Relaxed surfaces of Zn3Ti2O7 (Cmc21)

Miller indices refer to the conventional cell with roughly a = 18.2 Å, b = 5.3 Å, c = 5.3 Å. A slab's termination, or an adsorbate's site, needn't be the most stable one. Unless it was free, the lattice is the bulk crystal's, which may come from another functional.

A (001) slab (56 O, 16 Ti and 24 Zn atoms), relaxed in r2SCAN with the first 40 atoms held:
96
Lattice="9.406 0 0 2.8392 9.9379 0 0 0 25.1508" pbc="T T F"
Zn 0.346 1.212 10.778
Zn 1.766 6.181 10.778
Ti 2.864 3.197 10.999
Ti 8.663 4.228 10.999
Ti 4.284 8.166 10.999
Ti 10.082 9.197 10.999
Zn 3.848 0.359 11.182
Zn 6.329 2.338 11.182
O 1.232 4.313 11.236
Zn 5.267 5.328 11.182
Zn 7.749 7.307 11.182
O 2.652 9.282 11.236
O 1.962 1.741 11.844
O 8.66 2.515 11.844
O 3.382 6.71 11.844
O 10.079 7.484 11.844
O 7.036 0.26 12.575
O 3.569 3.938 12.575
O 8.456 5.229 12.575
O 4.989 8.907 12.575
O 4.069 0.767 13.165
O 6.357 2.801 13.165
O 5.488 5.736 13.165
O 7.776 7.77 13.165
Zn 1.073 3.757 13.391
Zn 2.493 8.726 13.391
Ti 2.163 0.741 13.612
Ti 7.961 1.772 13.612
Ti 3.582 5.71 13.612
Ti 9.381 6.741 13.612
O 0.187 0.656 13.849
Zn 4.497 2.631 13.795
Zn 6.978 4.609 13.795
O 1.607 5.625 13.849
Zn 5.916 7.6 13.795
Zn 8.398 9.578 13.795
O 2.166 2.454 14.457
O 8.864 3.228 14.457
O 3.585 7.423 14.457
O 10.283 8.197 14.457
O 3.142 3.847 7.428
O 10.024 9.627 7.513
O 10.235 5.594 7.555
O 3.703 0.623 7.702
O 0.318 0.412 7.835
O 6.206 2.27 7.85
O 7.736 7.614 7.814
O 5.676 5.247 7.905
Zn 1.126 3.745 7.97
Zn 11.792 8.558 8.004
O 3.846 7.246 8.12
Ti 7.745 1.333 8.168
Zn 4.33 2.434 8.221
Ti 3.887 5.342 8.172
Zn 8.139 9.501 8.18
O 8.72 3.09 8.31
Zn 5.993 7.148 8.441
Ti 2.027 0.713 8.457
Zn 7.01 4.019 8.455
Ti 9.303 6.779 8.454
O 1.807 2.327 9.264
O 10.65 7.708 9.364
O 7.545 0.986 9.939
O 3.64 4.843 9.912
O 8.632 5.892 9.885
O 5.095 9.61 9.897
O 8.222 9.169 10.336
O 4.406 2.171 10.355
O 5.841 7.103 10.423
O 6.778 4.111 10.463
O 8.634 5.997 15.036
O 7.153 1.007 15.099
O 3.824 4.611 15.098
O 5.279 9.694 15.051
O 6.638 4.31 15.722
O 6.018 7.241 15.711
O 4.445 2.165 16.045
O 8.261 9.185 16.007
Ti 2.634 3.127 16.121
Ti 10.24 9.015 16.116
Zn 6.403 2.44 16.246
Zn 5.209 5.527 16.224
Ti 8.607 4.404 16.448
Zn 3.779 0.318 16.533
O 1.296 4.438 16.537
Zn 7.847 7.257 16.518
Ti 4.432 8.304 16.457
O 12.074 9.439 16.53
Zn 9.536 1.356 16.876
Zn 2.01 6.184 16.869
O 1.953 1.872 17.114
O 10.148 7.586 17.114
O 8.222 2.692 17.167
O 3.822 6.652 17.17
O 8.137 5.619 17.568
O 5.462 9.084 17.596

A (001) slab (28 O, 8 Ti and 12 Zn atoms), relaxed in r2SCAN with the first 20 atoms held:
48
Lattice="5.1677 0 0 -2.5839 9.0442 0 0 0 24.5608" pbc="T T F"
Zn 3.907 0 10.188
Ti 1.307 1.876 10.409
Ti -1.277 7.168 10.409
O 0.682 0 10.646
Zn 3.765 3.601 10.592
Zn 1.181 5.443 10.592
O 2.955 1.408 11.254
O 0.371 7.636 11.254
O 0.401 2.35 11.985
O 2.985 6.694 11.985
O 3.312 3.701 12.575
O 0.728 5.343 12.575
Zn 1.26 0 12.801
Ti 3.861 1.876 13.022
Ti 1.277 7.168 13.022
Zn 1.403 3.601 13.205
Zn -1.181 5.443 13.205
O 4.486 0 13.259
O 2.213 1.408 13.867
O -0.371 7.636 13.867
Zn 1.379 0 7.082
O 3.615 3.519 7.092
O 1.032 5.524 7.092
O 4.526 -0.001 7.604
Ti 3.805 1.777 7.837
Ti 1.221 7.266 7.837
Zn 1.959 4.06 7.913
Zn -0.626 4.984 7.913
O 2.177 1.424 8.441
O -0.407 7.62 8.44
O -0.42 2.271 9.271
O 2.164 6.772 9.271
O 1.884 3.741 9.804
O -0.7 5.304 9.804
O -0.278 2.452 14.38
O 2.306 6.592 14.38
O 2.026 3.825 15.204
O -0.558 5.219 15.204
Ti 1.222 1.873 15.758
Ti -1.362 7.172 15.758
O 0.567 0 15.93
Zn 3.831 3.446 15.898
Zn 1.247 5.598 15.898
Zn 3.845 0 16.304
O 2.897 1.64 16.509
O 0.313 7.405 16.509
O 0.204 2.801 16.875
O 2.788 6.243 16.875

A (401) slab (56 O, 16 Ti and 24 Zn atoms), relaxed in r2SCAN with the first 36 atoms held:
96
Lattice="5.1677 0 0 -2.5839 13.8208 0 0 0 28.2431" pbc="T T F"
Zn -1.26 9.816 11.236
O 4.439 2.198 11.709
Ti -1.307 13.186 11.671
Zn 1.181 2.609 12.197
O 3.312 5.248 12.177
O 2.183 0.868 12.345
Zn 1.403 5.79 12.513
O -0.401 7.662 12.479
O 2.213 13.519 12.578
Ti 1.307 8.755 12.799
Zn 1.26 11.792 12.946
O 2.955 9.701 12.998
O -0.682 12.138 13.245
Ti 3.891 1.341 13.381
O 0.728 4.174 13.419
Zn 3.986 4.584 13.907
O 1.855 7.224 13.887
O 2.985 2.843 14.054
Zn -1.403 7.765 14.223
O 0.401 9.637 14.189
O 0.371 1.674 14.288
Ti -1.307 10.731 14.508
O 2.213 11.676 14.708
Zn -1.26 13.768 14.655
O 3.266 0.293 14.955
Ti 1.277 3.317 15.091
O -0.728 6.149 15.128
Zn 1.181 6.56 15.616
O 3.312 9.199 15.597
O 2.183 4.819 15.764
Zn 1.403 9.741 15.933
O -0.401 11.613 15.899
O -0.371 3.65 15.998
Ti 1.307 12.707 16.218
O -2.213 13.652 16.418
O 1.902 2.269 16.665
O 4.38 1.577 6.59
O -1.371 8.125 7.093
Zn 1.64 13.813 7.497
O 2.296 3.799 7.742
Ti 3.694 2.642 7.868
Zn -1.085 6.497 7.991
O 0.787 6.287 8.227
O 1.987 12.202 8.235
Ti -1.444 9.29 8.381
O -0.375 10.826 8.571
O 3.04 1.237 8.879
O -0.175 3.396 8.957
O 1.986 9.477 8.972
Zn -1.383 12.416 9.024
Ti 1.471 4.845 9.15
Zn 1.253 1.982 9.442
O 3.087 5.775 9.467
Zn 1.198 7.74 9.587
O -0.756 8.319 9.822
Ti 1.256 11.151 9.769
O 0.603 0.271 9.978
O 1.982 3.425 10.524
O 0.284 12.673 10.489
Zn 3.877 0.589 10.605
O 0.348 5.631 10.721
O 2.94 11.495 10.714
Zn 3.93 3.861 10.804
Ti 3.893 6.695 11.18
O 2.204 7.688 11.259
O 0.693 10.199 11.416
Zn 3.849 1.952 16.476
O 0.794 8.104 16.837
Ti 3.823 5.186 16.907
Zn -1.078 8.39 17.179
O 1.864 11.161 17.265
O 2.996 6.822 17.501
O 0.393 13.632 17.548
Zn -1.428 11.835 17.601
O 0.309 5.639 17.876
Ti 1.445 0.997 18.019
O -0.315 1.787 18.171
O 3.167 4.189 18.27
O -0.783 10.015 18.454
Ti 1.342 7.083 18.691
Zn 1.151 10.51 18.961
Zn 1.362 4.187 19.052
O -1.667 13.105 19.143
O 2.115 2.062 19.332
O 2.018 8.814 19.346
Ti 3.989 2.538 19.643
Zn 4.026 5.685 19.805
O -0.352 7.507 19.761
O 2.11 6.034 19.912
Ti -1.415 9.054 19.93
Zn 1.729 13.481 19.927
O -0.212 4.039 20.201
O 0.961 11.851 20.268
Zn -0.904 11.937 20.491
O 4.323 1.293 20.8
O -1.356 10.246 21.189
